Relaxed surfaces of CdZnSn2As4 (I-4)

Miller indices refer to the conventional cell with roughly a = 6.1 Å, c = 12.1 Å. A slab's termination, or an adsorbate's site, needn't be the most stable one. Unless it was free, the lattice is the bulk crystal's, which may come from another functional.

A (233) slab (28 As, 7 Cd, 14 Sn and 7 Zn atoms), relaxed in r2SCAN+rVV10 with the first 21 atoms held:
56
Lattice="11.1488 0 0 4.7261 12.421 0 0 0 24.9898" pbc="T T F"
Sn 14.277 11.595 10.546
As 11.065 7.931 10.752
Zn 10.3 10.27 10.928
As 7.07 6.432 11.182
Cd 6.324 8.946 11.31
As 3.261 5.167 11.532
Sn 13.495 7.621 11.691
As 10.321 3.832 11.771
Sn 9.518 6.296 12.073
As 6.306 2.632 12.28
Zn 5.541 4.972 12.455
As 2.31 1.133 12.709
Cd 1.564 3.647 12.837
As 14.377 12.289 13.059
Sn 8.736 2.322 13.218
As 10.288 10.954 13.298
Sn 4.759 0.997 13.6
As 6.273 9.754 13.807
Zn 5.508 12.094 13.982
As 13.426 8.255 14.237
Cd 12.68 10.769 14.364
As 8.986 7.163 7.179
As 5.256 5.551 7.543
As 12.437 4.419 7.574
Sn 9.214 9.739 7.678
Cd 11.161 6.447 8.525
As 4.236 1.826 8.722
Zn 11.15 2.781 8.744
Zn 4.597 7.479 8.679
Sn 7.627 5.601 8.803
As 0.205 0.355 8.936
Sn 3.421 4.277 9.034
As 11.912 11.437 9.474
As 8.922 3.307 9.624
Cd 6.627 1.515 9.919
As 8.066 10.352 9.965
Sn 2.535 0.435 10.146
As 3.932 9.084 10.264
As 9.623 6.997 14.638
Sn 8.631 9.477 14.842
As 5.344 5.537 14.857
Zn 11.986 6.49 15.018
Sn 4.785 8.074 15.12
As 12.627 4.243 15.404
Cd 7.822 5.29 15.433
As 8.693 2.868 15.778
As 4.891 1.585 16.157
As 0.771 0.631 16.278
Zn 7.291 0.991 16.449
Sn 3.893 4.123 16.641
Cd 7.891 12.167 16.889
Sn 11.001 2.99 17.131
As 12.561 11.158 17.081
Sn 15.094 11.194 17.056
As 7.839 9.598 17.421
As 5.432 9.034 17.553

A (116) slab (24 As, 6 Cd, 12 Sn and 6 Zn atoms), relaxed in r2SCAN+rVV10 with the first 16 atoms held:
48
Lattice="8.4402 0 0 0 13.9833 0 0 0 23.8467" pbc="T T F"
As 6.32 7.083 10.849
As 0.095 13.947 10.774
As 4.126 13.928 10.782
As 2.12 6.912 10.929
Sn 0 2.521 11.281
Cd 4.22 2.521 11.281
Sn 2.11 9.512 11.281
Zn 6.33 9.512 11.281
As 2.1 3.263 12.64
As 4.315 10.126 12.565
As 8.346 10.108 12.574
As 6.34 3.091 12.721
Zn 2.11 5.692 13.073
Sn 6.33 5.692 13.073
Cd 0 12.683 13.073
Sn 4.22 12.683 13.073
As 3.372 7.512 7.02
As 0.926 7.54 7.055
As 3.032 0.481 7.231
As 5.521 0.558 7.155
Cd 4.163 9.774 8.023
Zn 6.285 2.624 8.146
Sn 0.208 9.786 8.097
Sn 2.331 2.76 8.167
As 8.389 3.71 8.872
As 4.433 3.965 9.008
As 6.387 10.68 9.044
As 2.172 11.084 9.106
Cd 0.032 6.42 9.405
Sn 4.15 6.55 9.407
Sn 6.285 13.371 9.425
Zn 2.134 13.558 9.437
As 0.105 6.419 14.32
As 4.124 6.205 14.408
As 2.106 13.328 14.451
As 6.326 13.381 14.463
Zn 6.412 1.851 14.991
Sn 2.06 1.957 14.975
Cd 4.152 8.82 14.967
Sn 0.047 9.011 14.972
Cd 8.109 4.542 16.047
Zn 2.542 11.544 15.993
As 4.267 2.25 16.339
Sn 5.148 4.638 16.307
Sn 5.344 11.686 16.3
As 6.371 9.35 16.432
As 8.398 2.06 16.489
As 2.068 9.321 16.543

A (103) slab (32 As, 8 Cd, 16 Sn and 8 Zn atoms), relaxed in r2SCAN+rVV10 with the first 22 atoms held:
64
Lattice="11.1488 0 0 3.1948 11.5007 0 0 0 27.5744" pbc="T T F"
As 5.457 3.192 11.715
As 7.055 8.942 11.715
Cd 7.921 3.994 12.138
Cd 9.518 9.744 12.138
As 9.475 1.937 12.634
As 11.072 7.687 12.634
Sn 11.898 2.889 12.963
Sn 13.495 8.639 12.963
As 2.349 0.834 13.283
As 3.946 6.584 13.283
Sn 4.726 1.784 13.787
Sn 6.324 7.535 13.787
As 8.013 5.593 14.218
As 9.61 11.344 14.218
Zn 8.703 0.679 14.612
Zn 10.3 6.43 14.612
As 11.814 4.523 15.014
As 13.411 10.273 15.014
Cd 3.129 5.325 15.436
Cd 4.726 11.075 15.436
As 4.683 3.268 15.933
As 6.28 9.018 15.933
As 7.999 8.486 7.631
As 5.913 3.803 7.926
As 9.882 1.722 8.134
Sn 5.826 9.826 8.105
As 11.905 7.458 8.163
Zn 8.28 3.505 8.597
Zn 10.186 9.154 8.552
Cd 3.175 8.228 8.832
Cd 0.976 2.466 9.136
As 4.962 5.846 9.115
As 2.979 0.671 9.237
Sn 5.409 1.724 9.559
Sn 7.175 7.148 9.727
As 10.207 11.127 9.987
As 8.929 5.294 10.108
Sn 9.447 0.508 10.383
Sn 11.306 6.308 10.395
As 1.724 4.261 10.918
As 3.221 10.009 10.893
Zn 4.034 5.115 11.267
Zn 5.517 10.87 11.281
Sn 8.679 10.019 16.236
Sn 7.053 4.279 16.267
As 8.698 2.224 16.608
As 10.198 7.881 16.637
Sn 11.089 3.174 17.131
Sn 12.574 8.929 17.098
As 3.282 7.135 17.351
As 1.818 1.332 17.537
Zn 5.608 7.703 17.92
Zn 4.192 2.155 18.043
Cd 7.992 0.506 18.413
As 8.6 11.485 18.459
As 6.631 5.528 18.554
Cd 9.471 6.434 18.771
Sn 2.623 5.274 18.953
Sn 4.098 10.954 19.027
As 11.273 4.523 19.423
As 12.783 10.214 19.408
As 4.846 4.076 19.651
Sn 8.01 9.178 19.669
As 5.446 9.045 20.088

A (305) slab (56 As, 14 Cd, 28 Sn and 14 Zn atoms), relaxed in r2SCAN+rVV10 with the first 42 atoms held:
112
Lattice="11.9362 0 0 -2.9841 23.2349 0 0 0 25.0551" pbc="T T F"
As -1.566 13.2 10.597
As 4.402 13.2 10.597
Sn 2.984 11.019 10.795
Sn 8.952 11.019 10.795
As 4.536 8.923 10.889
As 10.504 8.923 10.889
Sn 2.984 6.827 11.176
Sn 8.952 6.827 11.176
As 4.55 4.74 11.452
As 10.518 4.74 11.452
Cd 2.984 2.635 11.557
Cd 8.952 2.635 11.557
As 4.416 0.445 11.765
As 10.384 0.445 11.765
Zn 0 21.678 11.938
Zn 5.968 21.678 11.938
As 1.418 19.668 12.122
As 7.386 19.668 12.122
Sn 0 17.486 12.32
Sn 5.968 17.486 12.32
As 1.552 15.391 12.414
As 7.52 15.391 12.414
Sn 0 13.294 12.701
Sn 5.968 13.294 12.701
As 1.566 11.207 12.977
As 7.534 11.207 12.977
Cd 0 9.103 13.082
Cd 5.968 9.103 13.082
As 1.432 6.912 13.29
As 7.4 6.912 13.29
Zn 0 4.911 13.463
Zn 5.968 4.911 13.463
As 1.418 2.9 13.647
As 7.386 2.9 13.647
Sn 0 0.719 13.845
Sn 5.968 0.719 13.845
As -1.432 21.858 13.939
As 4.536 21.858 13.939
Sn 2.984 19.762 14.226
Sn 8.952 19.762 14.226
As -1.418 17.675 14.502
As 4.55 17.675 14.502
As 4.65 0.174 7.411
As 10.496 0.458 7.441
As 1.517 19.185 7.547
As 9.636 4.9 7.557
As 7.496 19.316 7.568
Zn 9.247 2.514 8.08
As 1.857 15.104 8.059
As 7.843 15.184 8.06
Zn 3.087 1.764 8.189
Sn 0.315 21.342 8.217
Sn 6.303 21.513 8.216
As 7.819 10.878 8.437
As 1.746 10.759 8.552
Sn 0.407 17.072 8.607
Sn 6.403 17.172 8.607
As 7.884 6.264 8.764
As 1.663 6.786 8.881
Cd 6.477 13.104 8.942
Sn 5.64 4.585 8.95
Cd 0.51 13.008 8.953
Sn -0.213 4.984 9.187
Zn 6.18 9.515 9.316
As 1.353 2.731 9.413
Zn 0.494 8.875 9.364
As 7.313 2.565 9.475
Sn -0.009 0.511 9.649
Sn 6.022 0.39 9.713
Cd 2.873 19.325 9.925
Cd 8.862 19.404 9.932
As 4.461 21.444 9.981
As -1.524 21.558 9.974
As -1.601 17.214 10.236
As 4.379 17.175 10.228
Zn 2.876 15.141 10.333
Zn 8.862 15.159 10.343
Cd 2.878 15.611 14.734
Cd 8.836 15.638 14.731
As -1.552 13.442 14.821
As 4.391 13.387 14.808
Zn 2.943 11.389 15.019
Zn 8.919 11.484 15.012
As 4.277 9.286 15.136
As 10.313 9.448 15.143
Sn 9.024 7.19 15.328
As 10.417 5.048 15.367
Sn 2.989 6.977 15.41
As 4.386 4.773 15.516
Sn 2.766 2.583 15.82
Cd 0.465 21.785 15.779
Cd 6.425 21.793 15.812
Sn 8.652 3.177 15.984
Zn 0.526 17.762 16.016
Zn 6.471 17.853 16.031
As 4.688 0.845 16.163
As 10.666 1.235 16.203
Sn 6.376 13.724 16.428
Sn 0.443 13.642 16.457
As 1.842 19.724 16.536
As 7.849 19.791 16.576
Sn 0.369 9.335 16.736
Sn 6.318 9.422 16.664
Cd 6.549 5.133 16.902
As 1.56 15.806 17.073
As 7.511 15.876 17.061
Cd 0.353 4.91 17.164
As 1.727 11.494 17.232
As 7.66 11.576 17.198
As 0.649 2.26 17.525
As 7.684 7.414 17.598
As 1.613 7.229 17.652

A (323) slab (28 As, 7 Cd, 14 Sn and 7 Zn atoms), relaxed in r2SCAN+rVV10 with the first 20 atoms held:
56
Lattice="11.1488 0 0 -4.7261 12.421 0 0 0 24.829" pbc="T T F"
Zn 0.815 7.449 10.626
As 0.043 5.114 10.819
Cd -3.162 8.774 11.008
As 7.169 6.297 11.306
Sn 4.01 10.099 11.39
As 3.103 7.641 11.531
Sn 0.033 11.424 11.771
As -0.698 8.922 11.902
Zn 0.782 0.327 12.153
As 6.433 10.413 12.346
Cd 7.954 1.652 12.535
As 2.41 11.596 12.833
Sn 3.977 2.977 12.917
As 3.07 0.519 13.058
Sn 0 4.301 13.298
As 10.418 1.8 13.429
Zn 7.172 5.626 13.68
As 6.4 3.291 13.874
Cd 3.195 6.951 14.062
As 2.377 4.474 14.36
As 7.954 5.768 7.46
As 5.625 6.618 7.64
Sn -1.62 7.837 7.895
Sn -2.166 12.248 7.884
As 0.888 7.587 8.087
Zn 5.824 8.969 8.209
Sn 9.692 0.697 8.462
As -3.093 9.801 8.492
Cd 1.484 10.064 8.487
As 4.09 10.599 8.795
As 0.145 12.184 9.264
Zn 5.736 1.985 9.639
As 0.86 0.782 9.718
As 8.09 2.236 9.931
Cd 1.551 3.235 9.907
Sn 8.703 4.796 9.865
Sn 4.87 6.18 10.148
As 4.099 3.643 10.339
As -1.628 5.948 14.503
Sn -0.622 8.452 14.504
As 5.633 7.117 14.921
Sn 6.447 9.625 14.881
Zn 2.541 10.67 15.182
As 1.685 8.428 15.654
Cd -1.883 12.205 15.759
As 0.765 12.253 15.797
Sn 10.349 1.03 15.979
As -2.38 9.617 16.055
Sn 6.303 2.234 16.318
As 4.729 10.992 16.282
Zn 2.588 3.13 16.371
Cd 9.059 4.588 16.611
Sn 6.257 5.673 17.005
As 1.414 1.305 17.321
As 8.63 2.271 17.573
As 4.609 3.745 17.641

A (103) slab (16 As, 4 Cd, 8 Sn and 4 Zn atoms), relaxed in r2SCAN+rVV10 with the first 12 atoms held:
32
Lattice="5.9681 0 0 -2.9841 10.742 0 0 0 27.144" pbc="T T F"
As 1.432 4.404 11.285
Cd 0 6.563 11.708
As 1.566 8.611 12.204
Sn 0 10.691 12.532
As 4.536 2.04 12.853
Sn 2.984 4.076 13.357
As -1.566 6.224 13.787
Zn 2.984 8.204 14.182
As -1.552 10.172 14.584
Cd 0 1.589 15.006
As 1.566 3.637 15.503
Sn 0 5.717 15.831
As 0.831 4.712 7.537
As 1.699 9.074 7.675
Zn 0.411 7.036 8.184
As 5.03 3.192 8.531
Cd 0.082 10.68 8.728
Sn 2.97 4.774 9.18
As -1.559 6.96 9.624
Sn 2.913 9.028 9.983
As 1.322 0.51 10.515
Zn -0.132 2.597 10.765
As 1.561 7.803 16.185
Sn -0.047 9.798 16.687
As 4.301 1.284 17.049
Zn 2.966 3.316 17.52
As -1.415 5.177 18.008
Cd 3.245 7.474 18.152
Sn 0.311 0.97 18.646
As -1.322 9.525 18.997
Sn 0.898 5.276 19.308
As 1.746 2.83 19.685

A (113) slab (32 As, 8 Cd, 16 Sn and 8 Zn atoms), relaxed in r2SCAN+rVV10 with the first 24 atoms held:
64
Lattice="8.4402 0 0 4.2201 17.3574 0 0 0 26.2509" pbc="T T F"
As 6.32 15.406 11.14
As 10.56 15.268 11.269
Cd 4.22 4.062 11.52
Sn 8.44 4.062 11.52
As 4.126 1.458 11.843
As 8.535 1.473 11.83
Zn 2.11 7.631 12.242
Sn 6.33 7.631 12.242
As 2.1 5.188 12.583
As 6.34 5.05 12.712
Cd 4.22 11.201 12.964
Sn 8.44 11.201 12.964
As 4.126 8.598 13.287
As 8.535 8.612 13.273
Sn 6.33 14.771 13.686
Zn 10.55 14.771 13.686
As 10.54 12.328 14.027
As 6.34 12.19 14.156
Sn 4.22 0.984 14.407
Cd 8.44 0.984 14.407
As 4.126 15.737 14.73
As 8.535 15.752 14.717
Sn 2.11 4.553 15.129
Zn 6.33 4.553 15.129
Cd 0.101 0.318 8.21
As 6.047 0.769 8.21
Sn 4.195 7.269 8.176
As 2.607 0.74 8.305
Zn 6.351 3.12 8.538
Sn 2.292 3.233 8.571
As 8.408 4.515 8.909
As 4.424 4.631 8.895
Sn 10.638 10.75 8.984
Cd 8.59 7.189 9.238
As 6.239 8.201 9.682
Sn 4.214 14.53 9.7
As 2.388 8.209 9.89
Zn 6.178 10.641 9.982
As 8.409 11.525 10.361
As 4.191 11.905 10.418
Cd 8.43 14.09 10.502
Zn 2.141 0.474 10.782
Sn 6.289 0.451 10.784
As 6.31 2.163 15.434
As 2.139 1.948 15.676
Cd 8.672 8.129 15.88
Sn 4.197 8.42 15.887
As 8.372 5.49 16.273
As 4.256 5.66 16.283
Sn 9.999 11.643 16.464
As 7.106 11.902 16.482
As 6.334 9.591 17.154
As 10.572 9.219 17.326
Sn 4.05 15.27 17.339
Cd 8.197 15.87 17.309
Zn 4.706 11.29 17.712
Zn 1.615 0.923 17.876
Sn 6.658 1.421 17.871
As 11.523 12.926 18.242
Sn 1.182 4.415 18.306
As 3.719 4.789 18.48
As 10.431 16.408 18.657
As 6.079 16.059 18.766
As 8.575 2.299 19.382
